Relaxed structures: AlAs/Al0.5625Ga0.4375As on AlAs0.8125P0.1875(001)

Each layer is strained to the substrate's lattice, and an alloy is one quasirandom cell.

A superlattice of the two layers (Al37As48Ga11), relaxed in r2SCAN:
96
Lattice="7.9592 0 0 0 7.9592 0 0 0 34.1647" pbc="T T T"
Al 3.981 0.001 0.716
Al 7.958 0.001 0.714
Al 3.981 3.979 0.716
Al 7.958 3.979 0.716
As 1.99 0 2.138
As 1.99 3.98 2.139
As 5.97 3.981 2.141
As 5.97 7.958 2.14
Al 1.99 1.99 3.564
Al 5.969 1.99 3.564
Al 1.99 5.97 3.564
Al 5.97 5.97 3.565
As 0 1.99 4.989
As 3.98 1.99 4.989
As 0 5.97 4.989
As 3.979 5.97 4.989
Al 0 0 6.414
Al 3.979 0 6.413
Al 0 3.98 6.413
Al 3.979 3.98 6.413
As 1.99 0 7.838
As 5.969 0 7.838
As 1.99 3.98 7.838
As 5.969 3.98 7.838
Al 1.99 1.99 9.263
Al 5.969 1.99 9.263
Al 1.99 5.97 9.263
Al 5.969 5.97 9.263
As 0 1.99 10.687
As 3.979 1.99 10.687
As 0 5.97 10.688
As 3.98 5.969 10.687
Al 0 0 12.113
Al 3.98 0 12.112
Al 0 3.98 12.112
Al 3.98 3.98 12.112
As 1.991 0 13.538
As 5.968 0 13.537
As 1.99 3.98 13.536
As 5.969 3.979 13.536
Al 1.99 1.991 14.962
Al 5.969 1.991 14.962
Al 1.99 5.968 14.961
Al 5.969 5.968 14.96
As 0 1.989 16.386
As 3.98 1.986 16.385
As 3.981 5.973 16.384
As 7.958 5.971 16.383
Al 0.001 3.982 17.803
Ga 3.98 3.981 17.81
Al 0.001 7.958 17.811
Al 3.979 7.958 17.814
As 1.989 0.003 19.232
As 5.97 0 19.231
As 1.987 3.977 19.229
As 5.973 3.979 19.228
Al 1.992 1.992 20.654
Ga 5.968 1.992 20.656
Ga 1.991 5.966 20.651
Ga 5.968 5.966 20.653
As 0.002 1.988 22.076
As 3.978 1.986 22.077
As 0 5.972 22.075
As 3.979 5.972 22.076
Al 3.981 0 23.501
Al 7.958 0 23.501
Ga 3.981 3.981 23.493
Ga 7.958 3.981 23.493
As 1.991 0 24.92
As 5.969 0.001 24.921
As 1.99 3.979 24.919
As 5.969 3.976 24.92
Al 1.99 1.99 26.342
Al 5.97 1.989 26.347
Al 1.989 5.968 26.338
Ga 5.968 5.966 26.342
As 0.001 1.99 27.767
As 3.979 1.988 27.766
As 0.002 5.969 27.765
As 3.977 5.972 27.765
Al 3.98 -0.001 29.193
Al 0 3.981 29.185
Ga 3.981 3.982 29.191
Al 0 7.958 29.19
As 1.99 0.002 30.609
As 5.97 0 30.609
As 1.987 3.978 30.611
As 5.973 3.98 30.611
Al 1.992 1.989 32.034
Ga 5.968 1.99 32.036
Ga 1.991 5.969 32.033
Ga 5.968 5.969 32.035
As 0.004 1.991 33.458
As 3.977 1.99 33.46
As 0 5.969 33.46
As 3.98 5.97 33.461
